Relaxed structures from a DFT study of an adlayer of Cp on Al/Ni-terminated NiAl(110)

They can include metastable forms and reference structures, such as a clean host or a free molecule. Learned potentials proposed many of the starting structures, and made any amorphous part.

A slab (Al56C45H45Ni56), relaxed in rev-vdW-DF2 with the first 56 atoms held:
202
Lattice="14.112 0 0 -4.704 11.6418 0 0 0 25" pbc="T T F"
Ni 0 0 6
Ni 7.056 0 6
Al 4.704 0.832 6
Al 11.76 0.832 6
Ni 2.352 1.663 6
Ni 9.408 1.663 6
Al 0 2.495 6
Al 7.056 2.495 6
Ni 4.704 3.326 6
Ni 11.76 3.326 6
Al 2.352 4.158 6
Al 9.408 4.158 6
Ni 0 4.989 6
Ni 7.056 4.989 6
Al -2.352 5.821 6
Al 4.704 5.821 6
Ni 2.352 6.652 6
Ni 9.408 6.652 6
Al 0 7.484 6
Al 7.056 7.484 6
Ni -2.352 8.316 6
Ni 4.704 8.316 6
Al 2.352 9.147 6
Al 9.408 9.147 6
Ni 0 9.979 6
Ni 7.056 9.979 6
Al -2.352 10.81 6
Al 4.704 10.81 6
Ni 3.528 0 8.037
Ni 10.584 0 8.037
Al 1.176 0.832 8.037
Al 8.232 0.832 8.037
Ni 5.88 1.663 8.037
Ni 12.936 1.663 8.037
Al 3.528 2.495 8.037
Al 10.584 2.495 8.037
Ni 1.176 3.326 8.037
Ni 8.232 3.326 8.037
Al -1.176 4.158 8.037
Al 5.88 4.158 8.037
Ni 3.528 4.989 8.037
Ni 10.584 4.989 8.037
Al 1.176 5.821 8.037
Al 8.232 5.821 8.037
Ni -1.176 6.652 8.037
Ni 5.88 6.652 8.037
Al 3.528 7.484 8.037
Al 10.584 7.484 8.037
Ni 1.176 8.316 8.037
Ni 8.232 8.316 8.037
Al -1.176 9.147 8.037
Al 5.88 9.147 8.037
Ni -3.528 9.979 8.037
Ni 3.528 9.979 8.037
Al 1.176 10.81 8.037
Al 8.232 10.81 8.037
Al 11.749 0.848 10.031
Al 4.747 0.88 10.047
Ni 2.385 1.704 10.048
Al 0.021 2.5 10.021
Al 9.386 4.147 10.006
Al -2.342 5.813 10.031
Al 4.725 5.851 10.041
Al -2.359 10.815 9.987
Al 4.713 10.812 10.01
Ni 9.367 11.587 10.046
Ni 7.068 0.018 10.055
Ni 9.378 1.636 10.137
Al 7.005 2.515 10.096
Ni 4.682 3.346 10.11
Ni 11.79 3.336 10.079
Al 2.332 4.176 10.052
Ni 7.051 5.041 10.102
Ni 9.315 6.614 10.053
Al 0.026 7.471 10.059
Al 7.048 7.506 10.125
Ni -2.299 8.325 10.057
Ni 4.656 8.299 10.089
Al 2.331 9.148 10.051
Al 9.4 9.112 10.062
Ni -0.001 9.981 10.074
Ni 7.107 10.027 10.088
Ni -0.014 4.96 10.194
Ni 2.358 6.686 10.156
Ni 3.519 0.047 11.84
Ni 12.962 1.694 11.891
Ni 8.252 3.414 11.935
Ni 10.518 4.976 11.894
Ni 3.548 5.051 11.913
Al 10.575 7.409 11.944
Ni -3.473 9.965 11.924
Ni 3.516 10.015 11.912
Al 1.159 0.816 11.963
Ni 1.127 3.316 12.023
Ni -1.173 6.606 11.97
Al 5.898 9.18 11.983
Ni 5.903 11.608 11.968
Al 8.114 0.921 12.132
Al 10.556 2.509 12.113
Al 5.893 4.163 12.132
Ni 5.822 6.688 12.096
Ni 1.157 8.405 12.082
Ni 8.248 8.4 12.133
Al 1.169 10.854 12.07
Al 3.431 2.551 12.239
Al 1.2 5.816 12.207
Al -1.21 9.189 12.151
Ni 5.718 1.683 12.271
Al 8.256 10.878 12.34
Al 3.518 7.525 12.376
Al -1.26 4.144 12.51
Al 8.221 5.873 12.647
H -3.455 9.918 13.625
H 1.071 3.319 13.737
H 6.065 7.215 13.73
H -1.159 6.743 13.774
C -0.038 6.885 13.814
C -2.449 9.466 13.93
C 2.116 2.869 13.966
H 9.037 8.483 13.952
C 5.601 11.485 13.998
C 4.965 7.121 14.097
C 0.487 8.231 14.07
C 4.168 11.623 14.142
C 10.85 1.163 14.192
H 4.232 1.317 14.194
C 5.327 1.27 14.332
H 11.492 3.559 14.294
H 9.768 5.244 14.297
H -0.216 9.048 14.262
C 8.305 9.229 14.316
H 3.45 10.819 14.296
C 8.57 1.337 14.38
H 11.9 1.363 14.366
C 9.787 2.071 14.43
H 10.91 7.383 14.41
H 4.502 9.317 14.4
H 0.778 10.631 14.407
H 6.117 10.594 14.351
H -4.44 11.039 14.396
H 3.152 4.803 14.503
H 1.31 0.834 14.568
H 7.629 3.629 14.596
C 12.444 3.972 14.64
C 0.748 5.981 14.596
C 8.685 10.63 14.588
H -1.515 11.413 14.587
H 7.605 1.725 14.672
C 8.793 5.563 14.721
C 1.912 1.7 14.832
H 9.853 3.08 14.827
C 2.856 3.808 14.82
H 0.541 4.928 14.751
C -2.691 8.28 14.758
C 4.601 8.338 14.844
H -0.439 2.085 14.932
H 5.374 5.08 14.942
C -1.799 10.407 14.857
C 1.013 11.587 14.868
C 1.522 8.08 15.048
C 5.02 6.085 15.13
C 7.949 4.462 15.212
C -0.8 3.02 15.349
C 7.397 8.859 15.337
C 5.706 2.191 15.413
H 5.531 3.257 15.386
C 1.671 6.736 15.353
H 11.524 5.866 15.484
H 6.97 7.873 15.462
H 2.051 8.907 15.509
C -1.905 5.039 15.622
C 8.041 10.999 15.799
C 8.939 6.443 15.893
H 9.542 7.342 15.948
C 3.064 3.238 16.049
C -2.188 8.482 16.017
C 6.248 0.086 16.122
C 2.485 1.924 16.056
H 2.373 6.311 16.061
C -1.629 9.805 16.076
C 4.441 8.028 16.172
C 7.263 9.925 16.243
H 12.869 0.313 16.308
C 4.731 6.637 16.355
C 6.226 1.485 16.467
C 7.594 4.704 16.512
C -0.501 3.517 16.591
C -1.207 4.763 16.767
H -2.196 7.762 16.834
H 1.9 10.925 16.768
H 2.5 1.224 16.891
H 3.596 3.694 16.884
C 8.225 5.923 16.939
H -1.12 10.242 16.934
H 4.154 8.727 16.959
H 6.93 4.096 17.124
H 6.644 9.913 17.139
H 0.162 3.054 17.321
H 4.739 6.114 17.311
H 6.573 1.896 17.414
H -1.188 5.375 17.668
H 8.147 6.362 17.933

A slab (Al56C50H50Ni56), relaxed in rev-vdW-DF2 with the first 56 atoms held:
212
Lattice="14.112 0 0 -4.704 11.6418 0 0 0 25" pbc="T T F"
Ni 0 0 6
Ni 7.056 0 6
Al 4.704 0.832 6
Al 11.76 0.832 6
Ni 2.352 1.663 6
Ni 9.408 1.663 6
Al 0 2.495 6
Al 7.056 2.495 6
Ni 4.704 3.326 6
Ni 11.76 3.326 6
Al 2.352 4.158 6
Al 9.408 4.158 6
Ni 0 4.989 6
Ni 7.056 4.989 6
Al -2.352 5.821 6
Al 4.704 5.821 6
Ni 2.352 6.652 6
Ni 9.408 6.652 6
Al 0 7.484 6
Al 7.056 7.484 6
Ni -2.352 8.316 6
Ni 4.704 8.316 6
Al 2.352 9.147 6
Al 9.408 9.147 6
Ni 0 9.979 6
Ni 7.056 9.979 6
Al -2.352 10.81 6
Al 4.704 10.81 6
Ni 3.528 0 8.037
Ni 10.584 0 8.037
Al 1.176 0.832 8.037
Al 8.232 0.832 8.037
Ni 5.88 1.663 8.037
Ni 12.936 1.663 8.037
Al 3.528 2.495 8.037
Al 10.584 2.495 8.037
Ni 1.176 3.326 8.037
Ni 8.232 3.326 8.037
Al -1.176 4.158 8.037
Al 5.88 4.158 8.037
Ni 3.528 4.989 8.037
Ni 10.584 4.989 8.037
Al 1.176 5.821 8.037
Al 8.232 5.821 8.037
Ni -1.176 6.652 8.037
Ni 5.88 6.652 8.037
Al 3.528 7.484 8.037
Al 10.584 7.484 8.037
Ni 1.176 8.316 8.037
Ni 8.232 8.316 8.037
Al -1.176 9.147 8.037
Al 5.88 9.147 8.037
Ni -3.528 9.979 8.037
Ni 3.528 9.979 8.037
Al 1.176 10.81 8.037
Al 8.232 10.81 8.037
Al 4.758 0.81 9.984
Al 11.82 0.821 10.04
Al 0.035 2.46 10.042
Ni 11.819 3.329 9.985
Ni 4.78 3.361 10.017
Al 2.333 4.101 10.022
Ni -0.045 4.898 10.012
Al 4.735 5.824 10.009
Al 11.752 5.802 9.981
Al 0.024 7.473 10.025
Al 7.025 7.451 10.015
Ni -2.313 8.314 10.005
Al 9.425 9.131 10.043
Al -2.329 10.769 10.049
Ni 2.335 1.589 10.066
Ni 9.427 1.616 10.118
Al 7.101 2.465 10.076
Al 9.4 4.131 10.062
Ni 2.355 6.634 10.053
Ni 9.323 6.602 10.081
Ni 4.703 8.335 10.103
Al 2.381 9.135 10.13
Ni 0.097 9.961 10.139
Ni 7.068 9.977 10.115
Al 4.732 10.806 10.088
Ni 7.08 4.937 10.237
Ni -4.667 11.594 10.196
Ni 2.379 11.582 10.26
Ni 3.567 4.982 11.825
Ni 5.859 1.609 11.925
Al 3.588 2.485 11.922
Ni 10.681 5 11.897
Al 1.077 5.686 11.941
Ni -1.215 6.582 11.864
Ni 5.872 6.612 11.945
Ni 8.154 8.244 11.881
Ni -1.063 11.639 11.861
Ni 10.703 0.038 11.982
Ni 13.023 1.79 11.964
Al 10.696 2.564 11.98
Al 10.594 7.451 11.958
Ni 1.152 8.218 12.044
Ni -3.464 9.896 12.037
Ni 1.146 3.249 12.065
Ni 8.255 3.321 12.055
Al -1.158 9.117 12.132
Ni 3.614 10.025 12.098
Al 3.448 7.404 12.171
Al 8.291 10.756 12.234
Al 1.234 0.761 12.296
Al 8.304 0.895 12.331
Al 5.865 9.087 12.268
Al 5.848 4.087 12.566
Al 8.223 5.813 12.565
Al 1.185 10.785 12.684
Al -1.165 4.253 12.878
H 0.775 7.397 13.597
H 10.956 0.187 13.747
H 8.497 3.518 13.723
H 3.338 9.361 13.742
H 2.885 3.235 13.849
H 2.395 5.14 13.751
H 9.663 8.556 13.772
H 3.081 0.68 13.901
C 1.927 2.659 13.901
C 1.891 7.383 13.905
C -3.426 9.024 13.907
C 8.615 2.38 13.989
C 4.459 9.398 14.014
C 7.331 11.485 13.967
H 9.908 6.356 14.129
H -2.161 7.121 14.12
H 10.898 2.334 14.193
H 4.39 4.873 14.198
H 4.987 7.155 14.183
C 2.214 1.236 14.289
H 12.936 1.92 14.35
C 2.38 6.056 14.347
H 5.189 0.61 14.415
C 8.905 6.089 14.54
C 9.915 2.143 14.628
C 5.204 4.235 14.596
H 11.599 5.147 14.628
C -2.618 7.979 14.605
H -1.413 10.318 14.648
C 12.71 0.921 14.725
C 4.912 8.136 14.656
H 6.775 9.433 14.728
H 8.026 8.166 14.786
H -4.372 10.837 14.842
C 0.686 11.217 14.752
C -1.528 4.758 14.949
C 7.225 10.393 14.941
H 6.586 2.313 14.967
H -0.333 6.716 15.007
C -3.794 9.939 14.999
H 4.179 11.399 14.986
C 7.656 2.191 15.075
H 4.063 2.295 15.087
C 1.275 3.211 15.082
C 1.91 8.171 15.122
C 4.464 10.363 15.111
H 0.913 4.23 15.165
H 1.547 9.183 15.178
C -0.509 10.486 15.227
H 6.504 5.956 15.296
C 8.37 7.26 15.265
C 4.668 3.126 15.424
H 9.697 4.167 15.472
C 5.992 5.032 15.546
C -0.654 5.813 15.514
C 1.877 1.094 15.639
C 9.212 5.124 15.616
C 2.699 6.111 15.69
C 9.723 1.802 15.948
C 1.572 11.218 15.928
H 7.241 0.041 15.96
C 12.914 0.493 16.014
C -2.671 8.198 15.953
C 5.121 8.372 15.997
C 1.3 2.289 16.107
H 11.769 2.959 16.068
C 12.405 3.828 16.081
C 7.73 10.795 16.146
H 2.1 0.214 16.236
C 8.328 1.877 16.23
C 2.389 7.413 16.167
C -3.389 9.416 16.193
H 3.119 5.29 16.271
C 4.808 9.735 16.282
C -0.317 10.107 16.531
C 8.401 7.016 16.608
H 10.499 1.53 16.661
C 5.096 3.284 16.713
H -2.236 7.545 16.707
H 5.461 7.624 16.71
H 13.356 1.082 16.812
C 5.92 4.464 16.789
C -0.361 5.517 16.817
C 8.94 5.694 16.825
C 0.964 10.583 16.971
H 0.945 2.471 17.118
H -1.004 9.531 17.143
H 7.765 10.194 17.054
H 7.869 1.698 17.202
C -1.028 4.29 17.172
H 2.509 7.76 17.193
H -3.592 9.841 17.178
H 4.872 10.21 17.261
H 8.07 7.701 17.39
H 4.872 2.606 17.538
H 0.268 6.115 17.474
H 6.414 4.834 17.686
H 9.113 5.229 17.796
H 1.39 10.433 17.964
H -1.008 3.82 18.157

A slab (Al56C50H50Ni56), relaxed in rev-vdW-DF2 with the first 56 atoms held:
212
Lattice="14.112 0 0 -4.704 11.6418 0 0 0 25" pbc="T T F"
Ni 0 0 6
Ni 7.056 0 6
Al 4.704 0.832 6
Al 11.76 0.832 6
Ni 2.352 1.663 6
Ni 9.408 1.663 6
Al 0 2.495 6
Al 7.056 2.495 6
Ni 4.704 3.326 6
Ni 11.76 3.326 6
Al 2.352 4.158 6
Al 9.408 4.158 6
Ni 0 4.989 6
Ni 7.056 4.989 6
Al -2.352 5.821 6
Al 4.704 5.821 6
Ni 2.352 6.652 6
Ni 9.408 6.652 6
Al 0 7.484 6
Al 7.056 7.484 6
Ni -2.352 8.316 6
Ni 4.704 8.316 6
Al 2.352 9.147 6
Al 9.408 9.147 6
Ni 0 9.979 6
Ni 7.056 9.979 6
Al -2.352 10.81 6
Al 4.704 10.81 6
Ni 3.528 0 8.037
Ni 10.584 0 8.037
Al 1.176 0.832 8.037
Al 8.232 0.832 8.037
Ni 5.88 1.663 8.037
Ni 12.936 1.663 8.037
Al 3.528 2.495 8.037
Al 10.584 2.495 8.037
Ni 1.176 3.326 8.037
Ni 8.232 3.326 8.037
Al -1.176 4.158 8.037
Al 5.88 4.158 8.037
Ni 3.528 4.989 8.037
Ni 10.584 4.989 8.037
Al 1.176 5.821 8.037
Al 8.232 5.821 8.037
Ni -1.176 6.652 8.037
Ni 5.88 6.652 8.037
Al 3.528 7.484 8.037
Al 10.584 7.484 8.037
Ni 1.176 8.316 8.037
Ni 8.232 8.316 8.037
Al -1.176 9.147 8.037
Al 5.88 9.147 8.037
Ni -3.528 9.979 8.037
Ni 3.528 9.979 8.037
Al 1.176 10.81 8.037
Al 8.232 10.81 8.037
Al 4.724 0.832 10.033
Al 11.775 0.799 9.994
Ni 2.415 1.695 10.048
Ni 9.476 1.713 10.005
Al 0.012 2.485 10.016
Al 2.358 4.147 10.042
Al 9.369 4.163 9.994
Al 4.713 5.814 10.006
Al -2.344 5.853 10.041
Ni 2.387 6.673 10.049
Al 7.042 7.451 10.032
Al 2.347 9.121 10.01
Al -2.334 10.805 9.977
Al 4.73 10.786 9.987
Ni 2.282 11.591 10.03
Al 7.079 2.487 10.059
Ni 4.768 3.339 10.135
Ni 11.748 3.346 10.058
Ni -0.047 4.923 10.092
Ni 9.382 6.666 10.096
Al 0.005 7.454 10.093
Ni 4.721 8.324 10.115
Ni 9.366 11.576 10.102
Ni 7.019 4.934 10.178
Al 9.422 9.132 10.177
Ni 0.027 9.936 10.184
Ni 7.07 9.917 10.225
Ni -2.292 8.354 10.267
Ni 10.518 4.954 11.831
Ni 3.521 9.976 11.849
Al 8.284 0.763 11.851
Al 1.153 0.914 11.948
Ni 12.871 1.657 11.868
Ni 3.591 5.018 11.907
Ni 5.78 6.626 11.941
Ni -1.172 11.641 11.862
Ni 5.894 11.638 11.866
Ni 5.931 1.628 11.963
Ni 1.134 3.342 12.018
Ni 8.333 3.306 12.021
Al 1.195 5.752 11.998
Ni -1.171 6.53 12.05
Ni 1.293 8.324 12.018
Ni 7.99 8.265 12.043
Ni -3.337 10.171 12.017
Al 10.623 2.482 12.206
Al 3.56 2.553 12.163
Al 8.204 5.828 12.182
Al 10.536 7.446 12.165
Al -1.214 4.12 12.281
Al 3.514 7.447 12.291
Al -1.037 9.152 12.334
Al 1.212 10.842 12.342
Al 8.291 10.823 12.432
Al 5.767 9.223 12.531
Al 5.947 4.189 12.569
H 0.832 7.747 13.604
H 6.093 1.475 13.748
C 1.473 2.208 13.714
H 8.113 2.321 13.68
H -1.991 6.596 13.658
H 7.865 8.359 13.732
H -3.676 10.077 13.694
H 0.8 1.329 13.918
C 9.134 2.729 13.922
C 8.48 7.38 13.897
H 10.314 0.768 13.996
C 1.911 7.873 13.986
C 6.188 0.4 14.146
H 3.292 0.997 14.068
C -1.315 5.842 14.142
C -2.623 10.251 14.091
H 8.436 0.046 14.185
C 2.875 1.997 14.165
H 4.981 3.118 14.244
H 11.123 4.336 14.22
H 2.433 5.665 14.24
C 9.916 7.582 14.206
H 10.222 8.625 14.247
H -1.907 8.149 14.256
H 4.06 9.436 14.269
C 10.102 1.743 14.441
C -1.631 9.193 14.396
H 7.09 10.867 14.377
H 12.776 1.694 14.53
C 0.987 3.304 14.525
H -0.049 3.612 14.563
C 12.088 4.655 14.615
C 5.114 9.35 14.603
C 8.168 11.065 14.56
C 7.518 0.169 14.749
C 5.703 3.837 14.668
C 2.417 6.67 14.661
H 5.276 7.115 14.701
H 8.303 4.501 14.928
H 4.286 5.558 14.879
H 1.415 9.852 14.89
C 8.988 3.679 14.995
C 7.957 6.612 14.979
C 1.884 8.889 15.019
C 13.061 0.795 15.075
H 6.954 6.206 15.055
C -0.473 6.258 15.221
C 5.434 8.058 15.209
C -2.669 11.086 15.227
C 5.291 0.336 15.314
H 4.237 0.524 15.306
C 3.052 2.787 15.333
H 0.135 7.149 15.257
H 1.389 0.299 15.359
C 5.003 4.917 15.363
C 1.942 3.614 15.499
C 10.158 6.942 15.474
H 7.061 2.273 15.613
H 5.247 11.382 15.62
C 6.475 3.174 15.724
H 8.506 9.126 15.713
C -1.161 9.462 15.723
C 8.591 10.208 15.68
C 5.412 10.318 15.668
C 10.408 2.091 15.751
C -1.578 4.389 15.92
C 8.971 6.406 15.937
H 3.902 2.734 16.011
H 11.109 6.945 16.006
C 2.696 6.996 15.976
C 9.716 3.275 16.091
C 2.687 11.614 16.101
C 2.357 8.36 16.199
C -1.815 10.58 16.219
H 1.822 4.363 16.276
C -0.638 5.374 16.283
H -0.448 8.852 16.27
C 6.01 0.078 16.447
C 13.529 0.738 16.364
H 11.055 1.517 16.41
C 5.914 8.247 16.481
H 12.201 3.578 16.557
C 5.369 4.926 16.686
H 3.092 6.316 16.726
C 8.95 10.995 16.743
C 5.869 9.653 16.773
H 3.49 11.361 16.787
C 6.277 3.834 16.911
H 8.826 5.869 16.873
H -0.331 1.594 16.992
H 9.761 3.776 17.057
H 2.463 8.891 17.144
H -0.13 5.444 17.245
H 6.262 7.472 17.16
H -1.686 11.011 17.211
H 5.023 5.623 17.448
H 0.894 11.618 17.451
H 6.171 10.114 17.713
H 9.28 10.633 17.717
H 6.724 3.563 17.869

A slab (Al56C50H50Ni56), relaxed in rev-vdW-DF2 with the first 56 atoms held:
212
Lattice="14.112 0 0 -4.704 11.6418 0 0 0 25" pbc="T T F"
Ni 0 0 6
Ni 7.056 0 6
Al 4.704 0.832 6
Al 11.76 0.832 6
Ni 2.352 1.663 6
Ni 9.408 1.663 6
Al 0 2.495 6
Al 7.056 2.495 6
Ni 4.704 3.326 6
Ni 11.76 3.326 6
Al 2.352 4.158 6
Al 9.408 4.158 6
Ni 0 4.989 6
Ni 7.056 4.989 6
Al -2.352 5.821 6
Al 4.704 5.821 6
Ni 2.352 6.652 6
Ni 9.408 6.652 6
Al 0 7.484 6
Al 7.056 7.484 6
Ni -2.352 8.316 6
Ni 4.704 8.316 6
Al 2.352 9.147 6
Al 9.408 9.147 6
Ni 0 9.979 6
Ni 7.056 9.979 6
Al -2.352 10.81 6
Al 4.704 10.81 6
Ni 3.528 0 8.037
Ni 10.584 0 8.037
Al 1.176 0.832 8.037
Al 8.232 0.832 8.037
Ni 5.88 1.663 8.037
Ni 12.936 1.663 8.037
Al 3.528 2.495 8.037
Al 10.584 2.495 8.037
Ni 1.176 3.326 8.037
Ni 8.232 3.326 8.037
Al -1.176 4.158 8.037
Al 5.88 4.158 8.037
Ni 3.528 4.989 8.037
Ni 10.584 4.989 8.037
Al 1.176 5.821 8.037
Al 8.232 5.821 8.037
Ni -1.176 6.652 8.037
Ni 5.88 6.652 8.037
Al 3.528 7.484 8.037
Al 10.584 7.484 8.037
Ni 1.176 8.316 8.037
Ni 8.232 8.316 8.037
Al -1.176 9.147 8.037
Al 5.88 9.147 8.037
Ni -3.528 9.979 8.037
Ni 3.528 9.979 8.037
Al 1.176 10.81 8.037
Al 8.232 10.81 8.037
Al 4.716 0.812 9.976
Al 11.831 0.857 10.021
Ni 9.459 1.678 10.013
Al 0.007 2.469 10.043
Ni 11.786 3.342 10.004
Ni 4.777 3.388 10.016
Al 2.329 4.113 10.024
Ni -0.055 4.906 10.036
Al 4.734 5.832 10.046
Al 11.744 5.811 9.976
Al 0.032 7.471 10.031
Al 7.03 7.476 10.001
Ni -2.295 8.344 10.012
Al 9.43 9.15 10.05
Al 4.712 10.792 10
Ni 2.284 1.599 10.102
Al 7.1 2.486 10.063
Al 9.383 4.133 10.107
Ni 9.311 6.596 10.069
Ni 2.391 6.66 10.114
Ni 4.674 8.307 10.148
Al 2.35 9.111 10.139
Ni 7.098 10.023 10.095
Al -2.359 10.785 10.056
Ni 0.049 9.949 10.152
Ni -4.688 11.603 10.249
Ni 2.312 11.559 10.158
Ni 7.075 4.936 10.269
Ni 10.635 0.076 11.82
Ni 3.603 0.001 11.874
Ni 5.853 1.612 11.873
Al 3.611 2.479 11.893
Ni 3.523 4.986 11.867
Ni 10.697 4.986 11.9
Al 1.097 5.716 11.944
Ni -1.221 6.595 11.861
Ni 5.956 6.668 11.923
Al 10.586 7.449 11.9
Ni 8.177 8.268 11.879
Al 8.289 0.845 12.007
Ni 12.963 1.758 11.968
Ni 3.6 10.036 11.999
Al 10.653 2.551 12.116
Ni 1.077 3.265 12.059
Ni 1.094 8.244 12.096
Al 5.912 9.197 12.128
Ni -3.483 9.924 12.073
Ni 8.246 3.223 12.151
Al -1.211 9.149 12.211
Al 1.195 0.77 12.381
Al 8.272 10.78 12.402
Al 5.871 4.096 12.457
Al 8.257 5.743 12.474
Al 3.337 7.396 12.544
Al 1.203 10.784 12.587
Al -1.174 4.239 12.841
H 2.28 3.457 13.534
H 3.474 9.829 13.615
H 0.458 7.579 13.685
H 5.452 7.351 13.754
C 4.606 9.43 13.815
H 3.038 0.998 13.892
H 7.92 0.996 13.88
C 8.421 2.018 13.946
H 10.055 6.384 13.926
H 9.9 8.681 13.855
H 6.603 11.306 13.855
C 1.572 2.723 14.02
H 1.807 5.21 13.989
H 4.221 5.181 14.003
C -3.247 9.226 14.01
H -1.932 7.355 14.116
C 1.531 7.49 14.067
H 5.521 0.887 14.208
C 4.574 7.947 14.162
H 10.559 1.263 14.327
C 2.099 1.372 14.334
C 5.024 4.495 14.372
C 9.048 6.175 14.363
H 8.142 8.239 14.373
C 7.589 11.152 14.362
H 12.989 1.676 14.452
H 11.583 5.259 14.471
C 1.932 6.149 14.521
C -2.289 8.256 14.613
C 0.979 11.505 14.615
C 9.671 1.752 14.715
H 6.479 2.804 14.782
H -1.187 10.808 14.768
H 3.729 2.681 14.89
C -1.603 4.795 14.857
C 12.77 0.752 14.991
C 7.529 2.621 14.954
H 6.559 6.05 15.031
C 8.474 7.391 14.965
C -3.611 10.091 15.13
C 4.726 10.104 15.095
H -4.302 10.917 15.055
C 1.035 3.223 15.236
C 4.433 3.431 15.215
C 1.684 8.319 15.234
H 4.711 11.183 15.211
C 5.927 5.208 15.296
H -0.428 6.702 15.319
H 1.441 9.366 15.264
C -0.24 10.985 15.271
H 0.591 4.2 15.371
H 9.814 4.342 15.424
H 7.041 9.222 15.407
C 9.305 5.291 15.506
C 7.42 10.225 15.487
H 7.69 0.25 15.644
H 11.609 2.857 15.568
C 4.638 7.898 15.602
C 1.927 1.197 15.732
C -0.84 5.766 15.671
C 1.976 11.519 15.705
C 12.182 3.731 15.819
C 2.303 6.206 15.847
C 9.468 2.093 16.027
C -2.203 8.506 15.964
C 4.722 9.187 16.13
C 8.158 2.647 16.168
H 4.8 6.983 16.162
H 2.304 0.357 16.3
C 12.866 0.559 16.345
C 1.288 2.314 16.262
C 8.397 7.227 16.321
C 2.144 7.551 16.29
C -3.023 9.628 16.278
H 2.65 5.36 16.439
C 4.901 3.551 16.493
C 5.824 4.656 16.543
C 0.025 10.738 16.591
C 8.934 5.927 16.655
H -1.642 7.916 16.683
C 7.759 10.857 16.652
H 10.191 1.97 16.833
C 1.395 11.084 16.863
C -0.762 5.32 16.96
H 8.004 7.948 17.036
H 13.189 1.3 17.07
H 7.723 2.996 17.1
C -1.443 4.051 17.053
H 4.802 9.434 17.188
H 1.038 2.469 17.311
H 4.643 2.893 17.324
H 2.327 7.913 17.301
H -3.184 10.031 17.279
H -0.669 10.321 17.319
H 6.383 4.98 17.42
H 9.044 5.533 17.667
H 7.738 10.417 17.65
H -0.253 5.831 17.778
H 1.89 11.003 17.831
H 12.563 3.457 17.962
